Relaxed structures from a DFT study of these cases:
- MoCl5 adsorbed on a full inhibitor layer of butyl(dimethylamino)dimethylsilane (bound by SiMe2(nBu)(NMe2) + H* → SiC6H15* + C2H7N; 2.7 per nm²) on amorphous Al2O3 with 7.2 OH per nm²
- the reaction O-[C6H15Si]* + MoCl5 → O-MoCl4* + [C6H15Si]Cl at a full inhibitor layer of butyl(dimethylamino)dimethylsilane (bound by SiMe2(nBu)(NMe2) + H* → SiC6H15* + C2H7N; 2.7 per nm²) on amorphous Al2O3 with 7.2 OH per nm²
- the reaction O-H* + MoCl5 → O-MoCl4* + HCl at a full inhibitor layer of butyl(dimethylamino)dimethylsilane (bound by SiMe2(nBu)(NMe2) + H* → SiC6H15* + C2H7N; 2.7 per nm²) on amorphous Al2O3 with 7.2 OH per nm²
- MoCl5 adsorbed on a full inhibitor layer of butyl(dimethylamino)dimethylsilane (bound by SiMe2(nBu)(NMe2) + H* → SiC6H15* + C2H7N; 2.7 per nm²), less one molecule per cell, on amorphous Al2O3 with 7.2 OH per nm²
- the reaction O-H* + MoCl5 → O-MoCl4* + HCl at a full inhibitor layer of butyl(dimethylamino)dimethylsilane (bound by SiMe2(nBu)(NMe2) + H* → SiC6H15* + C2H7N; 2.7 per nm²), less one molecule per cell, on amorphous Al2O3 with 7.2 OH per nm²
- the reaction MoCl5 → MoCl4* + Cl* at a full inhibitor layer of butyl(dimethylamino)dimethylsilane (bound by SiMe2(nBu)(NMe2) + H* → SiC6H15* + C2H7N; 2.7 per nm²), less one molecule per cell, on amorphous Al2O3 with 7.2 OH per nm²
- the reaction O-[C6H15Si]* + MoCl5 → O-MoCl4* + [C6H15Si]Cl at a full inhibitor layer of butyl(dimethylamino)dimethylsilane (bound by SiMe2(nBu)(NMe2) + H* → SiC6H15* + C2H7N; 2.7 per nm²), less one molecule per cell, on amorphous Al2O3 with 7.2 OH per nm²

They can include metastable forms and reference structures, such as a clean host or a free molecule. Learned potentials proposed many of the starting structures, and made any amorphous part.

A slab (Al36C12Cl5H42MoO61Si2, net moment 1 μB), relaxed in r2SCAN+rVV10 with the first 52 atoms held:
159
Lattice="10.3634 0 0 -0.0736 10.699 0 0 0 32.5" pbc="T T F"
H 0.559 4.656 6
H 9.607 0.713 6.199
H 5.632 10.403 6.731
O 0.467 5.129 6.829
O 9.748 10.666 6.761
H 9.216 6.821 7.071
O 5.081 10.394 7.52
H 5.85 3.325 7.611
H 1.074 0.032 7.696
O 8.667 6.339 7.703
O 9.895 2.857 7.856
O 7.309 9.059 7.923
O 7.394 1.112 8.008
O 5.21 2.731 8.013
O 2.407 3.369 8.13
Al 9.449 4.684 8.081
Al 1.776 5.05 8.104
O 2.843 6.349 8.106
Al 8.641 10.293 8.097
O 1.708 0.529 8.281
Al 1.059 2.227 8.485
Al 5.694 1.061 8.626
O 7.882 4.029 8.639
O 9.609 8.793 8.656
Al 8.473 2.212 8.85
Al 5.698 9.097 8.78
Al 8.071 7.672 8.858
O 3.776 9.044 9.201
Al 3.864 3.176 9.336
O 0.419 4.942 9.326
O 9.387 0.712 9.424
Al 3.141 7.388 9.432
O 4.031 1.361 9.509
O 6.329 7.542 9.528
Al 2.936 10.63 9.5
O 5.972 10.427 9.972
Al 6.879 4.149 10.114
O 0.801 2.328 10.245
O 5.134 4.168 10.174
Al 10.305 8.272 10.16
O 1.593 7.613 10.329
O 9.011 7.104 10.36
O 7.605 2.534 10.503
O 2.728 4.054 10.619
Al 0.226 0.58 10.739
O 4.096 6.629 10.674
Al 0.954 4.024 10.781
O 1.936 10.629 10.955
O 7.274 5.504 11.122
Al 5.875 6.843 11.183
O 9.971 9.604 11.252
Al 4.009 4.947 11.604
Al 5.89 10.125 11.646
Al 8.889 5.932 11.7
O 10.056 4.544 11.958
Al 8.018 1.815 12.085
Al 1.988 7.268 12.085
O 9.751 1.332 12.223
O 6.368 8.443 12.187
O 4.387 10.527 12.516
O 6.912 0.541 12.567
O 2.468 5.645 12.562
O 5.241 5.961 12.612
O 0.268 7.43 12.668
Al 2.545 10.388 12.689
O 4.51 3.567 12.774
Al 10.086 9.129 12.897
O 2.732 8.532 13.068
O 7.626 3.112 13.181
O 2.301 1.422 13.327
O 8.614 5.94 13.507
O 0.876 10.221 13.534
Al 0.403 1.202 13.726
Al 3.486 2.585 13.827
Al 6.009 3.32 13.788
Al 9.683 4.37 13.813
Al 7.059 8.499 13.864
O 8.809 8.629 13.966
Al 5.31 0.214 14.072
Al 2.267 5.352 14.309
Al 5.134 6.13 14.313
O 0.291 2.909 14.393
O 5.053 1.901 14.496
O 0.549 5.518 14.532
Al 9.957 7.045 14.456
H 1.252 3.253 14.693
O 2.604 3.728 14.789
O 3.501 6.563 14.839
O 6.488 7.138 14.801
O 6.597 9.975 14.772
O 6.042 4.707 14.919
Al 2.844 8.317 14.942
O 3.852 9.965 14.939
O 9.439 0.899 14.973
Al 7.638 5.633 15.095
O 0.984 8.045 15.184
O 8.65 4.154 15.32
Al 8.017 10.658 15.637
Al 9.134 2.522 15.831
O 8.856 6.753 15.942
H 3.873 10.089 15.905
H 0.853 8.239 16.122
O 7.533 1.596 16.211
H 8.561 7.595 16.347
O 3.011 8.433 16.714
H 6.794 1.809 16.787
O 8.416 9.438 16.806
H 3.437 5.127 17.126
H 1.737 5.598 17.245
O 9.899 2.604 17.375
H 8.838 9.677 17.633
C 2.718 5.691 17.725
H 5.631 6.928 17.682
Cl 5.06 0.554 17.784
H 7.08 3.984 17.921
H 8.31 5.256 18.041
Si 3.253 7.467 17.997
H 0.62 8.817 18.047
Cl 1.889 0.811 18.162
C 7.906 4.365 18.531
C 5.064 7.442 18.465
H 5.487 8.444 18.558
H 2.639 5.187 18.692
H 0.32 7.206 18.676
Si 9.275 3.101 18.799
C 0.683 8.204 18.957
H 7.845 1.086 19.112
H 0.455 4.896 19.371
H 5.241 6.904 19.402
C 2.15 8.123 19.382
H 7.477 4.675 19.49
Mo 3.595 0.91 19.589
H 9.105 8.919 19.572
C 8.558 1.641 19.73
H 1.183 3.34 19.665
H 2.474 9.125 19.706
Cl 4.285 3.016 19.759
C 0.259 3.911 19.813
H 9.348 0.95 20.036
C 10.108 8.806 20.003
H 0.095 9.815 20.248
H 2.264 7.495 20.273
H 8.032 1.959 20.634
Cl 4.811 10.235 20.805
H 9.669 6.967 21.059
C -0.004 4.071 21.31
C 9.994 7.987 21.28
Cl 2.157 1.136 21.372
H 9.454 4.671 21.472
H 1.422 5.656 21.537
H 10.153 3.094 21.764
H 0.586 7.927 21.805
H 2.041 4.071 21.95
C 1.164 4.721 22.045
H 9.27 8.429 21.966
C 0.871 4.994 23.512
H 0.021 5.673 23.619
H 0.623 4.07 24.041
H 1.725 5.447 24.018

A slab (Al36C12Cl5H42MoO61Si2, net moment 1 μB), relaxed in r2SCAN+rVV10 with the first 52 atoms held:
159
Lattice="10.3634 0 0 -0.0736 10.699 0 0 0 32.5" pbc="T T F"
H 0.559 4.656 6
H 9.607 0.713 6.199
H 5.632 10.403 6.731
O 0.467 5.129 6.829
O 9.748 10.666 6.761
H 9.216 6.821 7.071
O 5.081 10.394 7.52
H 5.85 3.325 7.611
H 1.074 0.032 7.696
O 8.667 6.339 7.703
O 9.895 2.857 7.856
O 7.309 9.059 7.923
O 7.394 1.112 8.008
O 5.21 2.731 8.013
O 2.407 3.369 8.13
Al 9.449 4.684 8.081
Al 1.776 5.05 8.104
O 2.843 6.349 8.106
Al 8.641 10.293 8.097
O 1.708 0.529 8.281
Al 1.059 2.227 8.485
Al 5.694 1.061 8.626
O 7.882 4.029 8.639
O 9.609 8.793 8.656
Al 8.473 2.212 8.85
Al 5.698 9.097 8.78
Al 8.071 7.672 8.858
O 3.776 9.044 9.201
Al 3.864 3.176 9.336
O 0.419 4.942 9.326
O 9.387 0.712 9.424
Al 3.141 7.388 9.432
O 4.031 1.361 9.509
O 6.329 7.542 9.528
Al 2.936 10.63 9.5
O 5.972 10.427 9.972
Al 6.879 4.149 10.114
O 0.801 2.328 10.245
O 5.134 4.168 10.174
Al 10.305 8.272 10.16
O 1.593 7.613 10.329
O 9.011 7.104 10.36
O 7.605 2.534 10.503
O 2.728 4.054 10.619
Al 0.226 0.58 10.739
O 4.096 6.629 10.674
Al 0.954 4.024 10.781
O 1.936 10.629 10.955
O 7.274 5.504 11.122
Al 5.875 6.843 11.183
O 9.971 9.604 11.252
Al 4.009 4.947 11.604
Al 5.89 10.121 11.64
Al 8.892 5.933 11.703
O 10.046 4.538 11.949
Al 8.019 1.82 12.087
Al 1.98 7.268 12.081
O 9.743 1.323 12.217
O 6.374 8.45 12.193
O 4.389 10.527 12.494
O 6.878 0.568 12.574
O 2.47 5.651 12.559
O 5.234 5.969 12.622
O 0.254 7.417 12.66
Al 2.553 10.39 12.695
O 4.529 3.559 12.754
Al 10.088 9.121 12.898
O 2.724 8.529 13.066
O 7.652 3.132 13.184
O 2.308 1.423 13.326
O 8.596 5.915 13.515
O 0.876 10.218 13.535
Al 0.397 1.196 13.719
Al 3.497 2.59 13.811
Al 6.021 3.336 13.777
Al 9.641 4.336 13.806
Al 7.056 8.503 13.877
Al 5.346 0.243 14.029
O 8.807 8.621 13.964
O 0.295 2.905 14.346
Al 2.254 5.366 14.301
Al 5.122 6.14 14.326
O 5.072 1.916 14.497
O 0.53 5.494 14.515
Al 9.944 7.023 14.455
H 1.233 3.253 14.642
O 2.629 3.75 14.761
O 6.479 7.145 14.811
O 6.61 9.999 14.776
O 9.417 0.908 14.949
O 6.041 4.712 14.917
O 3.484 6.576 14.865
Al 2.814 8.329 14.939
O 3.84 10.007 14.887
Al 7.638 5.619 15.112
O 0.965 8.024 15.176
O 8.646 4.116 15.364
Al 8.054 10.631 15.662
H 3.746 10.235 15.823
Al 9.187 2.499 15.897
O 8.848 6.733 15.94
H 0.846 8.218 16.116
H 8.577 7.592 16.338
O 7.64 1.533 16.398
O 2.903 8.525 16.703
O 8.493 9.343 16.742
H 2.887 2.964 16.846
H 6.916 1.784 16.978
H 0.921 5.351 17.002
H 5.594 9.871 17.162
O 10.197 2.518 17.276
H 5.191 3.541 17.294
H 5.685 6.895 17.287
H 4.263 5.924 17.72
H 8.494 9.499 17.69
H 2.639 1.494 17.772
C 2.658 2.59 17.849
H 5.345 1.914 17.941
C 4.858 6.798 17.997
Si 3.833 8.362 18.018
C 0.893 5.071 18.058
C 5.009 9.821 18.086
H 4.537 0.061 18.212
C 5.166 2.96 18.224
Si 0.927 3.21 18.259
H -0.028 5.494 18.47
H 1.736 5.548 18.564
H 7.252 3.388 18.729
C 3.759 3.043 18.817
H 0.972 9.281 18.817
H 5.723 9.737 18.906
H 5.295 6.616 18.983
H 3.59 4.083 19.127
C 6.253 3.444 19.175
H 2.14 10.455 19.384
Cl 8.311 0.529 19.539
H 6.079 4.484 19.456
C 2.777 8.38 19.569
C 1.704 9.472 19.608
H 3.72 2.451 19.74
H 2.295 7.403 19.698
C 0.552 2.796 20.044
Cl 8.124 8.159 20.048
H 6.273 2.85 20.092
H 0.645 1.723 20.231
H 9.899 3.089 20.318
H 3.466 8.484 20.418
H 1.241 3.312 20.718
H 0.07 10.142 20.837
C 0.994 9.547 20.961
H 0.678 8.543 21.259
Mo 7.86 9.985 21.421
H 2.184 0.51 21.784
Cl 5.701 10.08 21.778
C 1.824 10.191 22.059
H 2.74 9.619 22.239
Cl 8.769 1.066 22.575
H 1.279 10.236 23.003
Cl 8.714 8.675 23.076

A slab (Al36C12H42O61Si2), relaxed in r2SCAN+rVV10 with the first 52 atoms held:
153
Lattice="10.3634 0 0 -0.0736 10.699 0 0 0 30" pbc="T T F"
H 0.559 4.656 6
H 9.607 0.713 6.199
H 5.632 10.403 6.731
O 0.467 5.129 6.829
O 9.748 10.666 6.761
H 9.216 6.821 7.071
O 5.081 10.394 7.52
H 5.85 3.325 7.611
H 1.074 0.032 7.696
O 8.667 6.339 7.703
O 9.895 2.857 7.856
O 7.309 9.059 7.923
O 7.394 1.112 8.008
O 5.21 2.731 8.013
O 2.407 3.369 8.13
Al 9.449 4.684 8.081
Al 1.776 5.05 8.104
O 2.843 6.349 8.106
Al 8.641 10.293 8.097
O 1.708 0.529 8.281
Al 1.059 2.227 8.485
Al 5.694 1.061 8.626
O 7.882 4.029 8.639
O 9.609 8.793 8.656
Al 8.473 2.212 8.85
Al 5.698 9.097 8.78
Al 8.071 7.672 8.858
O 3.776 9.044 9.201
Al 3.864 3.176 9.336
O 0.419 4.942 9.326
O 9.387 0.712 9.424
Al 3.141 7.388 9.432
O 4.031 1.361 9.509
O 6.329 7.542 9.528
Al 2.936 10.63 9.5
O 5.972 10.427 9.972
Al 6.879 4.149 10.114
O 0.801 2.328 10.245
O 5.134 4.168 10.174
Al 10.305 8.272 10.16
O 1.593 7.613 10.329
O 9.011 7.104 10.36
O 7.605 2.534 10.503
O 2.728 4.054 10.619
Al 0.226 0.58 10.739
O 4.096 6.629 10.674
Al 0.954 4.024 10.781
O 1.936 10.629 10.955
O 7.274 5.504 11.122
Al 5.875 6.843 11.183
O 9.971 9.604 11.252
Al 4.009 4.947 11.604
Al 5.889 10.118 11.636
Al 8.89 5.931 11.701
O 10.055 4.545 11.956
Al 8.012 1.818 12.089
Al 1.991 7.268 12.086
O 9.741 1.327 12.213
O 6.375 8.448 12.185
O 4.388 10.533 12.48
O 6.883 0.553 12.579
O 2.475 5.648 12.572
O 5.236 5.969 12.618
O 0.271 7.429 12.673
Al 2.555 10.395 12.7
O 4.51 3.569 12.765
Al 10.091 9.129 12.898
O 2.736 8.531 13.069
O 7.626 3.121 13.181
O 2.297 1.435 13.317
O 8.614 5.931 13.511
O 0.878 10.223 13.539
Al 0.392 1.202 13.714
Al 3.481 2.596 13.824
Al 6.006 3.34 13.78
Al 9.675 4.367 13.815
Al 7.063 8.508 13.863
Al 5.343 0.247 14.017
O 8.812 8.626 13.962
Al 2.267 5.361 14.321
Al 5.128 6.145 14.321
O 0.29 2.909 14.361
O 5.06 1.916 14.493
O 0.545 5.511 14.537
Al 9.961 7.043 14.462
H 1.229 3.248 14.683
O 2.622 3.742 14.802
O 6.492 7.147 14.792
O 6.59 9.983 14.779
O 9.389 0.909 14.923
O 6.043 4.72 14.912
O 3.497 6.576 14.87
Al 2.838 8.336 14.944
O 3.817 10.043 14.862
Al 7.638 5.633 15.094
O 0.989 8.032 15.195
O 8.648 4.142 15.341
Al 8.011 10.661 15.65
Al 9.146 2.506 15.84
H 3.713 10.294 15.791
O 8.852 6.747 15.943
H 0.909 8.174 16.148
O 7.567 1.577 16.312
H 8.56 7.589 16.349
O 2.96 8.533 16.697
O 8.423 9.423 16.796
H 6.861 1.853 16.903
H 5.11 2.744 16.959
H 3.873 4.881 17.236
H 6.032 8.042 17.205
O 10.104 2.48 17.252
H 5.193 0.043 17.416
H 2.601 2.773 17.412
H 8.903 9.662 17.59
H 6.154 3.979 17.687
H 1.418 4.986 17.753
H 5.142 6.627 17.788
C 5.267 3.361 17.85
C 5.377 7.673 17.999
H 3.614 0.517 18.074
C 4.032 4.215 18.091
Si 3.823 8.716 18.059
H 8.803 5.159 18.224
C 4.372 10.513 18.186
C 2.771 3.392 18.301
C 1.536 4.253 18.565
H 5.457 2.702 18.703
Si 10.321 3.255 18.663
H 5.942 7.707 18.933
C 8.884 4.402 19.01
H 4.19 4.858 18.964
H 4.92 0.029 19.148
H 2.929 2.701 19.139
H 7.94 3.85 19.052
H 1.695 8.674 19.193
H 1.677 4.838 19.483
H 2.577 7.216 19.549
C 2.685 8.306 19.497
H 0.902 1.262 19.799
C 0.098 1.97 20.018
H 8.998 4.924 19.964
H 9.534 1.397 20.107
H 4.49 6.441 20.632
H 5.182 8.836 20.802
H 2.993 9.978 20.823
C 3.023 8.884 20.876
H 0.306 2.417 20.993
C 4.377 8.457 21.441
C 4.523 6.948 21.598
H 2.243 8.598 21.593
H 5.47 6.687 22.073
H 3.716 6.541 22.213
H 4.517 8.937 22.415

A slab (Al36C12H42O61Si2), relaxed in r2SCAN+rVV10 with the first 52 atoms held:
153
Lattice="10.3634 0 0 -0.0736 10.699 0 0 0 30" pbc="T T F"
H 0.559 4.656 6
H 9.607 0.713 6.199
H 5.632 10.403 6.731
O 0.467 5.129 6.829
O 9.748 10.666 6.761
H 9.216 6.821 7.071
O 5.081 10.394 7.52
H 5.85 3.325 7.611
H 1.074 0.032 7.696
O 8.667 6.339 7.703
O 9.895 2.857 7.856
O 7.309 9.059 7.923
O 7.394 1.112 8.008
O 5.21 2.731 8.013
O 2.407 3.369 8.13
Al 9.449 4.684 8.081
Al 1.776 5.05 8.104
O 2.843 6.349 8.106
Al 8.641 10.293 8.097
O 1.708 0.529 8.281
Al 1.059 2.227 8.485
Al 5.694 1.061 8.626
O 7.882 4.029 8.639
O 9.609 8.793 8.656
Al 8.473 2.212 8.85
Al 5.698 9.097 8.78
Al 8.071 7.672 8.858
O 3.776 9.044 9.201
Al 3.864 3.176 9.336
O 0.419 4.942 9.326
O 9.387 0.712 9.424
Al 3.141 7.388 9.432
O 4.031 1.361 9.509
O 6.329 7.542 9.528
Al 2.936 10.63 9.5
O 5.972 10.427 9.972
Al 6.879 4.149 10.114
O 0.801 2.328 10.245
O 5.134 4.168 10.174
Al 10.305 8.272 10.16
O 1.593 7.613 10.329
O 9.011 7.104 10.36
O 7.605 2.534 10.503
O 2.728 4.054 10.619
Al 0.226 0.58 10.739
O 4.096 6.629 10.674
Al 0.954 4.024 10.781
O 1.936 10.629 10.955
O 7.274 5.504 11.122
Al 5.875 6.843 11.183
O 9.971 9.604 11.252
Al 4.009 4.947 11.604
Al 5.891 10.115 11.635
Al 8.89 5.931 11.701
O 10.053 4.542 11.957
Al 8.013 1.818 12.088
Al 1.989 7.266 12.082
O 9.739 1.323 12.22
O 6.376 8.448 12.19
O 4.388 10.538 12.468
O 6.88 0.556 12.579
O 2.468 5.645 12.565
O 5.238 5.969 12.617
O 0.271 7.429 12.674
Al 2.556 10.396 12.704
O 4.511 3.57 12.762
Al 10.088 9.129 12.898
O 2.738 8.53 13.059
O 7.631 3.122 13.182
O 2.291 1.437 13.315
O 8.61 5.929 13.512
O 0.875 10.22 13.546
Al 0.387 1.198 13.726
Al 3.48 2.596 13.816
Al 6.008 3.341 13.776
Al 9.667 4.358 13.816
Al 7.059 8.507 13.873
Al 5.343 0.253 14.004
O 8.81 8.623 13.962
Al 2.262 5.358 14.313
Al 5.129 6.142 14.321
O 0.286 2.904 14.374
O 5.059 1.919 14.488
O 0.54 5.505 14.535
Al 9.963 7.04 14.46
H 1.23 3.247 14.682
O 2.616 3.738 14.794
O 6.487 7.149 14.809
O 6.581 9.987 14.779
O 3.797 10.061 14.832
O 6.045 4.719 14.907
O 3.495 6.567 14.853
Al 2.851 8.331 14.927
O 9.389 0.908 14.953
Al 7.638 5.634 15.097
O 1.003 8.02 15.197
O 8.645 4.142 15.348
Al 7.995 10.665 15.663
H 3.693 10.326 15.757
Al 9.14 2.509 15.864
O 8.854 6.753 15.942
H 0.929 8.125 16.156
O 7.547 1.587 16.315
H 8.553 7.601 16.334
O 3.035 8.504 16.667
O 8.377 9.417 16.805
H 6.834 1.866 16.894
H 5.028 2.95 16.937
O 10.061 2.506 17.306
H 2.521 2.993 17.331
H 3.816 5.118 17.275
H 5.178 0.147 17.362
H 1.289 5.15 17.638
H 8.914 9.62 17.574
H 3.529 0.712 17.703
H 6.064 4.154 17.72
H 6.019 8.168 17.734
C 5.169 3.542 17.848
H 0.795 9.195 17.941
C 4.314 0.021 18.026
H 8.646 5.236 18.042
C 3.94 4.404 18.097
Si 3.699 8.914 18.082
C 2.664 3.589 18.239
H 5.043 6.845 18.389
C 1.421 4.45 18.475
C 5.232 7.917 18.453
Si 10.229 3.423 18.641
H 5.339 2.858 18.685
H 9.417 7.576 18.83
H 7.825 3.925 18.913
C 8.738 4.527 18.869
H 1.311 10.559 18.894
H 4.635 0.355 19.017
H 4.084 4.999 19.006
C 1.083 9.49 18.961
H 2.788 2.877 19.065
H 1.559 5.069 19.372
C 2.346 8.719 19.365
H 2.127 7.648 19.452
H 5.623 8.13 19.452
H 9.454 10.001 19.597
H 8.793 5.102 19.796
C 9.686 7.874 19.848
C 10.242 9.291 19.88
H 0.857 1.654 20.11
C 0.002 2.331 20.156
H 0.051 7.148 20.214
H 9.468 1.719 20.277
H 2.682 9.048 20.356
H 8.789 7.781 20.464
H 0.157 9.563 20.904
H 0.108 2.939 21.059

A slab (Al36C12H42O61Si2), relaxed in r2SCAN+rVV10 with the first 52 atoms held:
153
Lattice="10.3634 0 0 -0.0736 10.699 0 0 0 30" pbc="T T F"
H 0.559 4.656 6
H 9.607 0.713 6.199
H 5.632 10.403 6.731
O 0.467 5.129 6.829
O 9.748 10.666 6.761
H 9.216 6.821 7.071
O 5.081 10.394 7.52
H 5.85 3.325 7.611
H 1.074 0.032 7.696
O 8.667 6.339 7.703
O 9.895 2.857 7.856
O 7.309 9.059 7.923
O 7.394 1.112 8.008
O 5.21 2.731 8.013
O 2.407 3.369 8.13
Al 9.449 4.684 8.081
Al 1.776 5.05 8.104
O 2.843 6.349 8.106
Al 8.641 10.293 8.097
O 1.708 0.529 8.281
Al 1.059 2.227 8.485
Al 5.694 1.061 8.626
O 7.882 4.029 8.639
O 9.609 8.793 8.656
Al 8.473 2.212 8.85
Al 5.698 9.097 8.78
Al 8.071 7.672 8.858
O 3.776 9.044 9.201
Al 3.864 3.176 9.336
O 0.419 4.942 9.326
O 9.387 0.712 9.424
Al 3.141 7.388 9.432
O 4.031 1.361 9.509
O 6.329 7.542 9.528
Al 2.936 10.63 9.5
O 5.972 10.427 9.972
Al 6.879 4.149 10.114
O 0.801 2.328 10.245
O 5.134 4.168 10.174
Al 10.305 8.272 10.16
O 1.593 7.613 10.329
O 9.011 7.104 10.36
O 7.605 2.534 10.503
O 2.728 4.054 10.619
Al 0.226 0.58 10.739
O 4.096 6.629 10.674
Al 0.954 4.024 10.781
O 1.936 10.629 10.955
O 7.274 5.504 11.122
Al 5.875 6.843 11.183
O 9.971 9.604 11.252
Al 4.009 4.947 11.604
Al 5.891 10.115 11.635
Al 8.89 5.934 11.702
O 10.051 4.544 11.954
Al 8.012 1.818 12.088
Al 1.988 7.265 12.083
O 9.739 1.324 12.214
O 6.374 8.448 12.193
O 4.389 10.537 12.469
O 6.878 0.557 12.581
O 2.47 5.645 12.568
O 5.237 5.971 12.619
O 0.265 7.424 12.668
Al 2.558 10.395 12.702
O 4.511 3.567 12.763
Al 10.09 9.125 12.897
O 2.734 8.529 13.06
O 7.631 3.122 13.182
O 2.294 1.436 13.317
O 8.606 5.928 13.513
O 0.876 10.221 13.54
Al 0.39 1.198 13.715
Al 3.48 2.596 13.822
Al 6.008 3.341 13.775
Al 9.665 4.361 13.811
Al 7.057 8.507 13.877
Al 5.346 0.254 14.004
O 8.807 8.619 13.958
Al 2.261 5.361 14.317
Al 5.126 6.146 14.323
O 0.285 2.905 14.361
O 5.061 1.919 14.494
O 0.538 5.506 14.533
Al 9.955 7.038 14.459
H 1.226 3.248 14.679
O 2.614 3.741 14.795
O 6.484 7.149 14.813
O 6.584 9.991 14.785
O 3.799 10.054 14.834
O 9.386 0.906 14.931
O 6.043 4.719 14.906
O 3.492 6.576 14.86
Al 2.838 8.335 14.933
Al 7.636 5.63 15.101
O 0.986 8.028 15.183
O 8.646 4.139 15.347
H 3.678 10.348 15.747
Al 8.004 10.666 15.662
Al 9.167 2.508 15.843
O 8.851 6.746 15.948
H 0.901 8.182 16.135
O 7.58 1.589 16.339
H 8.552 7.593 16.341
O 2.975 8.519 16.68
O 8.405 9.42 16.798
H 6.877 1.87 16.926
H 5.184 3.42 17.093
O 10.162 2.488 17.234
H 4.666 0.547 17.344
H 2.659 3.223 17.362
H 3.75 5.461 17.373
H 9.026 9.613 17.504
H 2.932 0.764 17.63
H 1.166 5.212 17.663
H 5.935 8.58 17.766
C 3.829 0.247 17.988
C 5.207 4.001 18.02
H 6.065 4.677 17.974
H 0.528 8.403 18.13
Si 3.532 9.073 18.092
C 3.897 4.755 18.199
H 8.575 5.047 18.232
C 2.705 3.815 18.282
C 1.369 4.524 18.497
C 5.186 8.326 18.523
H 0.812 10.1 18.513
Si 10.305 3.32 18.625
H 5.126 7.237 18.581
H 5.371 3.316 18.858
H 7.859 3.584 18.927
C 0.816 9.089 18.941
H 4.051 0.659 18.977
C 8.721 4.255 18.972
H 2.881 3.104 19.099
H 3.939 5.359 19.113
H 1.412 5.146 19.401
C 2.233 8.724 19.401
H 5.559 8.69 19.485
H 9.617 6.929 19.698
H 2.278 7.662 19.669
H 9.165 9.408 19.66
H 1.137 1.486 19.807
C 0.256 2.101 20.01
H 8.722 4.717 19.962
C 10.114 9.004 20.036
H 9.767 1.425 20.122
H 2.476 9.282 20.315
C 9.882 7.584 20.531
H 0.044 9.656 20.866
H 0.413 2.602 20.969
H 0.412 7.174 21.005
H 9.07 7.542 21.26
